Relaxed structures from a DFT study of a free-standing (100) film of 4 cation layers cut from polar orthorhombic (Pca21) ZrO2; polar axis c, with 2 H2O taken up on each face per 26 Å² cell

They can include metastable forms, forms that only their symmetry keeps from distorting, and reference structures, such as a clean host or a free molecule. Many lattices were held, and may come from another functional. Learned potentials proposed many of the starting structures, and made any amorphous part.

A film (8 H, 20 O and 8 Zr atoms), relaxed in r2SCAN+rVV10:
36
Lattice="5.0622 0 0 0 5.0847 0 0 0 26.8" pbc="T T F"
H 4.977 2.621 7.006
H 2.644 0.331 7.34
O 0.089 3.524 7.294
H 4.27 3.957 7.489
O 2.966 4.876 8.069
O 2.355 2.303 8.365
H 1.106 1.273 8.49
O 0.357 0.638 8.645
Zr 1.382 3.807 9.234
Zr 3.645 1.304 9.589
O 4.7 3.124 10.037
O 2.305 0.007 10.625
O 2.365 2.563 10.93
O 4.701 0.567 11.363
Zr 3.721 3.835 11.912
Zr 1.342 1.266 12.239
O 0.332 3.092 12.773
O 2.704 5.081 13.262
O 2.703 2.539 13.537
O 0.332 0.55 14.026
Zr 1.342 3.808 14.561
Zr 3.721 1.293 14.887
O 4.701 3.11 15.436
O 2.365 0.021 15.869
O 2.305 2.55 16.174
O 4.701 0.583 16.762
Zr 3.645 3.848 17.209
Zr 1.382 1.266 17.566
O 0.357 3.182 18.154
H 1.106 3.818 18.309
O 2.355 4.847 18.434
O 2.966 2.336 18.729
H 4.27 1.418 19.31
O 0.089 0.984 19.505
H 2.644 2.876 19.459
H 4.977 0.082 19.794

A film (8 H, 20 O and 8 Zr atoms), relaxed in r2SCAN+rVV10:
36
Lattice="5.0622 0 0 0 5.0847 0 0 0 27.2" pbc="T T F"
H 0.776 3.417 6.995
O 0.338 3.678 7.807
H 2.256 1.764 8.049
H 3.669 4.368 8.193
H 0.318 0.552 8.266
O 2.644 2.428 8.627
O 3.022 4.963 8.622
O 0.479 0.731 9.206
Zr 1.375 3.806 9.613
Zr 3.684 1.265 10.091
O 4.712 3.155 10.509
O 2.281 5.081 11.114
O 2.366 2.541 11.276
O 4.7 0.584 11.805
Zr 3.718 3.815 12.324
Zr 1.369 1.262 12.666
O 0.359 3.11 13.189
O 2.737 0.001 13.707
O 2.727 2.538 13.92
O 0.362 0.564 14.449
Zr 1.355 3.808 14.969
Zr 3.735 1.287 15.3
O 4.707 3.118 15.841
O 2.373 0.021 16.293
O 2.317 2.547 16.571
O 4.71 0.585 17.17
Zr 3.656 3.845 17.618
Zr 1.398 1.259 17.971
O 0.371 3.178 18.557
H 1.119 3.814 18.719
O 2.368 4.843 18.849
O 2.978 2.332 19.132
H 4.285 1.414 19.716
O 0.103 0.982 19.911
H 2.654 2.872 19.86
H 4.993 0.081 20.205

A film (8 H, 20 O and 8 Zr atoms), relaxed in r2SCAN+rVV10:
36
Lattice="5.0622 0 0 0 5.0847 0 0 0 27.2" pbc="T T F"
H 0.548 3.428 7.022
O 0.118 3.424 7.882
H 3.351 2.79 8.015
H 3.779 4.52 8.213
H 0.771 1.117 8.381
O 2.641 2.469 8.601
O 3.009 4.987 8.604
O 0.506 0.735 9.229
Zr 1.371 3.821 9.584
Zr 3.663 1.267 10.074
O 4.722 3.166 10.508
O 2.287 5.066 11.108
O 2.35 2.53 11.236
O 4.69 0.584 11.78
Zr 3.715 3.807 12.301
Zr 1.361 1.254 12.646
O 0.36 3.106 13.171
O 2.736 5.079 13.69
O 2.727 2.53 13.89
O 0.36 0.558 14.426
Zr 1.354 3.8 14.946
Zr 3.731 1.278 15.277
O 4.704 3.111 15.818
O 2.37 0.013 16.273
O 2.314 2.538 16.546
O 4.707 0.576 17.147
Zr 3.655 3.835 17.594
Zr 1.396 1.248 17.948
O 0.369 3.168 18.534
H 1.117 3.803 18.695
O 2.367 4.832 18.826
O 2.976 2.321 19.106
H 4.282 1.4 19.692
H 2.653 2.862 19.835
O 0.101 0.969 19.889
H 4.991 0.067 20.178
